Relaxed structures: Fm-3m NdS(100) on P63/mmc Ru(0001)

6 cells of NdS(100) on 15 of Ru(0001), with [01-1] along [11-20]; the film is strained by −0.2% and −3.9% in the plane and +0.5% along its normal. The learned potential PET-MAD placed the film on the substrate, for up to three pairs of terminations. DFT then relaxed up to 6 Å on each side of the interface, with the rest of the substrate held and the rest of the film rigid, and the same atoms of each slab alone.

The interface (30 Nd, 90 Ru and 30 S atoms), relaxed in r2SCAN+rVV10:
150
Lattice="-8.0975 0 0 4.0488 -11.6877 0 0 0 40.32" pbc="T T F"
Ru -4.048 -10.131 7.22
Ru -1.349 -10.131 7.22
Ru 1.35 -10.131 7.22
Ru -2.698 -7.793 7.22
Ru 0.001 -7.793 7.22
Ru 2.7 -7.793 7.22
Ru -4.048 -5.455 7.22
Ru -1.349 -5.455 7.22
Ru 1.35 -5.455 7.22
Ru -5.397 -3.118 7.22
Ru -2.698 -3.118 7.22
Ru 0.001 -3.118 7.22
Ru -6.747 -0.78 7.22
Ru -4.048 -0.78 7.22
Ru -1.349 -0.78 7.22
Ru -2.699 -10.908 9.272
Ru 0 -10.908 9.272
Ru 2.699 -10.908 9.272
Ru -4.049 -8.571 9.272
Ru -1.349 -8.571 9.272
Ru 1.35 -8.571 9.272
Ru -5.398 -6.233 9.272
Ru -2.699 -6.233 9.272
Ru 0 -6.233 9.272
Ru -4.049 -3.896 9.272
Ru -1.349 -3.896 9.272
Ru 1.35 -3.896 9.272
Ru -5.398 -1.558 9.272
Ru -2.699 -1.558 9.272
Ru 0 -1.558 9.272
Ru -4.049 -10.13 11.423
Ru -1.35 -10.13 11.423
Ru 1.349 -10.13 11.423
Ru -2.7 -7.793 11.423
Ru -0.001 -7.793 11.423
Ru 2.699 -7.793 11.423
Ru -4.049 -5.455 11.423
Ru -1.35 -5.455 11.423
Ru 1.349 -5.455 11.423
Ru -5.399 -3.118 11.423
Ru -2.7 -3.118 11.423
Ru -0.001 -3.118 11.423
Ru -6.749 -0.78 11.423
Ru -4.049 -0.78 11.423
Ru -1.35 -0.78 11.423
Ru -2.697 -10.913 13.579
Ru 0.004 -10.912 13.579
Ru 2.702 -10.914 13.577
Ru -4.045 -8.585 13.577
Ru -1.347 -8.587 13.584
Ru 1.353 -8.586 13.578
Ru -5.396 -6.243 13.578
Ru -2.694 -6.243 13.573
Ru 0.002 -6.242 13.573
Ru -4.045 -3.904 13.578
Ru -1.347 -3.908 13.58
Ru 1.352 -3.904 13.579
Ru -5.396 -1.573 13.582
Ru -2.693 -1.571 13.572
Ru 0.002 -1.571 13.572
Ru -4.049 -10.124 15.709
Ru -1.349 -10.143 15.731
Ru 1.352 -10.123 15.71
Ru -2.696 -7.803 15.674
Ru 0.006 -7.805 15.672
Ru 2.704 -7.803 15.688
Ru -1.35 -5.468 15.697
Ru -4.042 -5.447 15.677
Ru 1.345 -5.448 15.68
Ru -5.395 -3.128 15.716
Ru -2.692 -3.122 15.693
Ru -0.002 -3.123 15.695
Ru -6.754 -0.78 15.666
Ru -4.038 -0.781 15.662
Ru -1.346 -0.785 15.671
Ru -5.397 -6.256 17.724
Ru -2.724 -6.244 17.747
Ru 0.025 -6.242 17.749
Ru -2.712 -1.567 17.749
Ru -5.397 -1.541 17.72
Ru 2.697 -10.956 17.773
Ru -2.712 -10.928 17.791
Ru 0.015 -10.928 17.789
Ru -4.044 -8.57 17.79
Ru 1.346 -8.572 17.79
Ru -1.348 -8.535 17.763
Ru -4.04 -3.909 17.802
Ru -1.351 -3.9 17.776
Ru 1.341 -3.91 17.802
Ru 0.015 -1.563 17.751
Nd -1.364 -9.707 20.446
Nd -1.363 -5.828 20.379
Nd -1.365 -1.953 20.406
Nd 2.684 -9.76 20.487
Nd -5.416 -5.854 20.495
Nd -5.414 -1.926 20.484
S -3.381 -11.677 21.189
S 0.65 -11.676 21.188
S -3.395 -7.79 21.188
S 0.665 -7.792 21.189
S -3.407 -3.888 21.157
S 0.677 -3.889 21.157
S -1.366 -9.732 23.907
S 2.683 -9.734 23.901
S -5.415 -5.838 23.907
S -1.366 -5.836 23.9
S -5.415 -1.941 23.91
S -1.366 -1.942 23.897
Nd -3.39 -11.682 23.99
Nd 0.658 -11.682 23.989
Nd -3.39 -7.785 23.989
Nd 0.658 -7.785 23.989
Nd -3.391 -3.889 23.975
Nd 0.659 -3.889 23.975
S -3.391 -11.681 26.857
S 0.657 -11.681 26.857
Nd -1.367 -9.733 26.857
Nd 2.682 -9.733 26.857
S -3.391 -7.785 26.857
S 0.658 -7.785 26.857
Nd -5.416 -5.837 26.857
Nd -1.367 -5.837 26.857
S -3.391 -3.889 26.857
S 0.657 -3.889 26.857
Nd -5.416 -1.941 26.857
Nd -1.367 -1.941 26.857
Nd -3.392 -11.674 29.826
Nd 0.656 -11.674 29.826
S -1.369 -9.725 29.808
S 2.68 -9.725 29.808
Nd -3.392 -7.778 29.826
Nd 0.656 -7.778 29.826
S -5.418 -5.829 29.808
S -1.369 -5.829 29.808
Nd -3.392 -3.882 29.826
Nd 0.656 -3.882 29.826
S -5.418 -1.933 29.808
S -1.369 -1.933 29.808
Nd -1.369 -9.724 32.66
Nd 2.68 -9.724 32.66
Nd -5.418 -5.828 32.66
Nd -1.369 -5.828 32.66
Nd -5.418 -1.932 32.66
Nd -1.369 -1.932 32.66
S -3.393 -11.671 32.944
S 0.655 -11.671 32.944
S -3.393 -7.775 32.944
S 0.655 -7.775 32.944
S -3.393 -3.879 32.944
S 0.655 -3.879 32.944

The strained slab of Fm-3m NdS(100) alone (30 Nd and 30 S atoms), relaxed in r2SCAN+rVV10:
60
Lattice="-8.0975 0 0 4.0488 -11.6877 0 0 0 25.6" pbc="T T F"
S -3.393 -11.685 6.891
S 0.656 -11.685 6.891
S -3.393 -7.789 6.891
S 0.656 -7.789 6.891
S -3.393 -3.893 6.891
S 0.656 -3.893 6.891
Nd -1.369 -9.737 7.25
Nd 2.68 -9.737 7.25
Nd -5.417 -5.841 7.25
Nd -1.369 -5.841 7.25
Nd -5.417 -1.945 7.25
Nd -1.369 -1.945 7.25
Nd -3.392 -11.686 9.897
Nd 0.656 -11.686 9.897
Nd -3.392 -7.79 9.897
Nd 0.656 -7.79 9.898
Nd -3.392 -3.895 9.898
Nd 0.656 -3.895 9.897
S -1.368 -9.739 9.983
S 2.681 -9.739 9.983
S -5.417 -5.843 9.983
S -1.368 -5.843 9.983
S -5.417 -1.947 9.983
S -1.368 -1.947 9.983
Nd -1.367 -9.741 12.802
Nd 2.682 -9.741 12.802
S -3.391 -7.793 12.802
S 0.658 -7.793 12.802
Nd -5.415 -5.845 12.802
Nd -1.367 -5.845 12.802
S -3.391 -3.897 12.802
S 0.658 -3.897 12.802
Nd -5.415 -1.949 12.802
Nd -1.367 -1.949 12.802
S -7.44 -0.001 12.802
S -3.391 -0.001 12.802
Nd -3.392 -11.682 15.771
Nd 0.657 -11.682 15.771
S -1.369 -9.733 15.753
S 2.68 -9.733 15.753
Nd -3.392 -7.787 15.771
Nd 0.657 -7.787 15.771
S -5.418 -5.837 15.753
S -1.369 -5.837 15.753
Nd -3.392 -3.891 15.771
Nd 0.657 -3.891 15.771
S -5.418 -1.941 15.753
S -1.369 -1.941 15.753
Nd -1.368 -9.732 18.605
Nd 2.68 -9.732 18.605
Nd -5.417 -5.836 18.605
Nd -1.369 -5.836 18.605
Nd -5.417 -1.94 18.605
Nd -1.369 -1.94 18.605
S -3.393 -11.679 18.889
S 0.656 -11.679 18.889
S -3.393 -7.783 18.889
S 0.656 -7.783 18.889
S -3.393 -3.887 18.889
S 0.656 -3.887 18.889
